Relaxed structures: Ag2In4BiSbTe4

In Ag2In4BiSbTe4, every Te atom was replaced by S or Se. Each began in the structure of Ag2In4BiSbTe4, and the atoms and the lattice relaxed within its symmetry.

Ag2In4BiSbTe4 (C222), relaxed in HSE06 (our DFT code):
{"group": "C222", "cell": {"a": 6.522, "b": 19.749, "c": 6.522}, "sites": [["Ag", "4k", 0.25, 0.25, 0.7486], ["Bi", "2c", 0, 0.5, 0.5], ["In", "8l", 0.2467, 0.0847, 0.2463], ["Sb", "2a", 0, 0, 0], ["Te", "4g", 0, 0.3309, 0], ["Te", "4h", 0, 0.1687, 0.5]]}

Ag2In4BiSbTe4 (C222), relaxed in PBE0 (our DFT code):
{"group": "C222", "cell": {"a": 6.513, "b": 19.74, "c": 6.513}, "sites": [["Ag", "4k", 0.25, 0.25, 0.7486], ["Bi", "2c", 0, 0.5, 0.5], ["In", "8l", 0.2467, 0.0846, 0.2463], ["Sb", "2a", 0, 0, 0], ["Te", "4g", 0, 0.331, 0], ["Te", "4h", 0, 0.1686, 0.5]]}

Ag2In4BiSbTe4 (C222), relaxed in LDA (SIESTA):
{"group": "C222", "cell": {"a": 6.447, "b": 19.175, "c": 6.447}, "sites": [["Ag", "4k", 0.25, 0.25, 0.7512], ["Bi", "2a", 0, 0, 0], ["In", "8l", 0.2465, 0.4135, 0.2539], ["Sb", "2c", 0, 0.5, 0.5], ["Te", "4g", 0, 0.3268, 0], ["Te", "4h", 0, 0.1737, 0.5]]}

Ag2In4BiSbS4 (C222), relaxed in PBEsol (our DFT code):
{"group": "C222", "cell": {"a": 6.12, "b": 17.712, "c": 6.121}, "sites": [["Ag", "4k", 0.25, 0.25, 0.7491], ["Bi", "2c", 0, 0.5, 0.5], ["In", "8l", 0.2467, 0.1, 0.2465], ["S", "4g", 0, 0.323, 0], ["S", "4h", 0, 0.1766, 0.5], ["Sb", "2a", 0, 0, 0]]}

Ag2In4BiSbS4 (C222), relaxed in BEEF-vdW (VASP):
{"group": "C222", "cell": {"a": 6.271, "b": 18.398, "c": 6.273}, "sites": [["Ag", "4k", 0.25, 0.25, 0.7484], ["Bi", "2c", 0, 0.5, 0.5], ["In", "8l", 0.2467, 0.0985, 0.2463], ["S", "4g", 0, 0.3265, 0], ["S", "4h", 0, 0.173, 0.5], ["Sb", "2a", 0, 0, 0]]}

Ag2In4BiSbS4 (C222), relaxed in HSE06 (our DFT code):
{"group": "C222", "cell": {"a": 6.138, "b": 18.153, "c": 6.143}, "sites": [["Ag", "4k", 0.25, 0.25, 0.7486], ["Bi", "2c", 0, 0.5, 0.5], ["In", "8l", 0.247, 0.0975, 0.2466], ["S", "4g", 0, 0.328, 0], ["S", "4h", 0, 0.1716, 0.5], ["Sb", "2a", 0, 0, 0]]}

Ag2In4BiSbS4 (C222), relaxed in PBE0 (our DFT code):
{"group": "C222", "cell": {"a": 6.133, "b": 18.124, "c": 6.133}, "sites": [["Ag", "4k", 0.25, 0.25, 0.7486], ["Bi", "2c", 0, 0.5, 0.5], ["In", "8l", 0.247, 0.097, 0.2467], ["S", "4g", 0, 0.3284, 0], ["S", "4h", 0, 0.1712, 0.5], ["Sb", "2a", 0, 0, 0]]}

Ag2In4BiSbS4 (C222), relaxed in LDA (SIESTA):
{"group": "C222", "cell": {"a": 6.103, "b": 17.422, "c": 6.104}, "sites": [["Ag", "4k", 0.25, 0.25, 0.7491], ["Bi", "2c", 0, 0.5, 0.5], ["In", "8l", 0.2467, 0.1004, 0.2464], ["S", "4g", 0, 0.3212, 0], ["S", "4h", 0, 0.1783, 0.5], ["Sb", "2a", 0, 0, 0]]}

Ag2In4BiSbSe4 (C222), relaxed in PBEsol (our DFT code):
{"group": "C222", "cell": {"a": 6.268, "b": 18.421, "c": 6.269}, "sites": [["Ag", "4k", 0.25, 0.25, 0.751], ["Bi", "2a", 0, 0, 0], ["In", "8l", 0.2467, 0.406, 0.2536], ["Sb", "2c", 0, 0.5, 0.5], ["Se", "4g", 0, 0.3255, 0], ["Se", "4h", 0, 0.1749, 0.5]]}

Ag2In4BiSbSe4 (C222), relaxed in BEEF-vdW (VASP):
{"group": "C222", "cell": {"a": 6.436, "b": 19.129, "c": 6.438}, "sites": [["Ag", "4k", 0.25, 0.25, 0.7515], ["Bi", "2a", 0, 0, 0], ["In", "8l", 0.2466, 0.4073, 0.2539], ["Sb", "2c", 0, 0.5, 0.5], ["Se", "4g", 0, 0.3285, 0], ["Se", "4h", 0, 0.172, 0.5]]}

Ag2In4BiSbSe4 (C222), relaxed in HSE06 (our DFT code):
{"group": "C222", "cell": {"a": 6.286, "b": 18.836, "c": 6.291}, "sites": [["Ag", "4k", 0.25, 0.25, 0.7514], ["Bi", "2a", 0, 0, 0], ["In", "8l", 0.2469, 0.408, 0.2535], ["Sb", "2c", 0, 0.5, 0.5], ["Se", "4g", 0, 0.3298, 0], ["Se", "4h", 0, 0.1706, 0.5]]}

Ag2In4BiSbSe4 (C222), relaxed in PBE0 (our DFT code):
{"group": "C222", "cell": {"a": 6.279, "b": 18.818, "c": 6.279}, "sites": [["Ag", "4k", 0.25, 0.25, 0.7486], ["Bi", "2c", 0, 0.5, 0.5], ["In", "8l", 0.2469, 0.0916, 0.2465], ["Sb", "2a", 0, 0, 0], ["Se", "4g", 0, 0.3298, 0], ["Se", "4h", 0, 0.1698, 0.5]]}

Ag2In4BiSbSe4 (C222), relaxed in LDA (SIESTA):
{"group": "C222", "cell": {"a": 6.251, "b": 18.128, "c": 6.253}, "sites": [["Ag", "4k", 0.25, 0.25, 0.7489], ["Bi", "2c", 0, 0.5, 0.5], ["In", "8l", 0.2467, 0.0942, 0.2462], ["Sb", "2a", 0, 0, 0], ["Se", "4g", 0, 0.3238, 0], ["Se", "4h", 0, 0.1756, 0.5]]}

Ag2In4BiSbSe4 (C222), held on the lattice of Ag2In4BiSbTe4, relaxed in r2SCAN (our DFT code):
{"group": "C222", "cell": {"a": 6.535, "b": 19.695, "c": 6.536}, "sites": [["Ag", "4k", 0.25, 0.25, 0.7485], ["Bi", "2c", 0, 0.5, 0.5], ["In", "8l", 0.2469, 0.091, 0.2466], ["Sb", "2a", 0, 0, 0], ["Se", "4g", 0, 0.3313, 0], ["Se", "4h", 0, 0.1684, 0.5]]}

Ag2In4BiSbSe4 (C222), held on the lattice of Ag2In4BiSbTe4, relaxed in PBEsol (our DFT code):
{"group": "C222", "cell": {"a": 6.494, "b": 19.407, "c": 6.495}, "sites": [["Ag", "4k", 0.25, 0.25, 0.7489], ["Bi", "2c", 0, 0.5, 0.5], ["In", "8l", 0.2467, 0.0927, 0.2466], ["Sb", "2a", 0, 0, 0], ["Se", "4g", 0, 0.3276, 0], ["Se", "4h", 0, 0.1722, 0.5]]}

Ag2In4BiSbSe4 (C222), held on the lattice of Ag2In4BiSbTe4, relaxed in BEEF-vdW (VASP):
{"group": "C222", "cell": {"a": 6.678, "b": 20.089, "c": 6.678}, "sites": [["Ag", "4k", 0.25, 0.25, 0.7483], ["Bi", "2c", 0, 0.5, 0.5], ["In", "8l", 0.2466, 0.0911, 0.2463], ["Sb", "2a", 0, 0, 0], ["Se", "4g", 0, 0.3315, 0], ["Se", "4h", 0, 0.1683, 0.5]]}

Ag2In4BiSbSe4 (C222), held on the lattice of Ag2In4BiSbTe4, relaxed in HSE06 (our DFT code):
{"group": "C222", "cell": {"a": 6.522, "b": 19.747, "c": 6.521}, "sites": [["Ag", "4k", 0.25, 0.25, 0.7481], ["Bi", "2c", 0, 0.5, 0.5], ["In", "8l", 0.247, 0.09, 0.2466], ["Sb", "2a", 0, 0, 0], ["Se", "4g", 0, 0.3334, 0], ["Se", "4h", 0, 0.1663, 0.5]]}

Ag2In4BiSbSe4 (C222), held on the lattice of Ag2In4BiSbTe4, relaxed in PBE0 (our DFT code):
{"group": "C222", "cell": {"a": 6.513, "b": 19.739, "c": 6.513}, "sites": [["Ag", "4k", 0.25, 0.25, 0.7479], ["Bi", "2c", 0, 0.5, 0.5], ["In", "8l", 0.247, 0.0899, 0.2466], ["Sb", "2a", 0, 0, 0], ["Se", "4g", 0, 0.3336, 0], ["Se", "4h", 0, 0.1661, 0.5]]}

Ag2In4BiSbSe4 (C222), held on the lattice of Ag2In4BiSbTe4, relaxed in LDA (SIESTA):
{"group": "C222", "cell": {"a": 6.446, "b": 19.175, "c": 6.447}, "sites": [["Ag", "4k", 0.25, 0.25, 0.749], ["Bi", "2c", 0, 0.5, 0.5], ["In", "8l", 0.2467, 0.0933, 0.2466], ["Sb", "2a", 0, 0, 0], ["Se", "4g", 0, 0.3255, 0], ["Se", "4h", 0, 0.1742, 0.5]]}
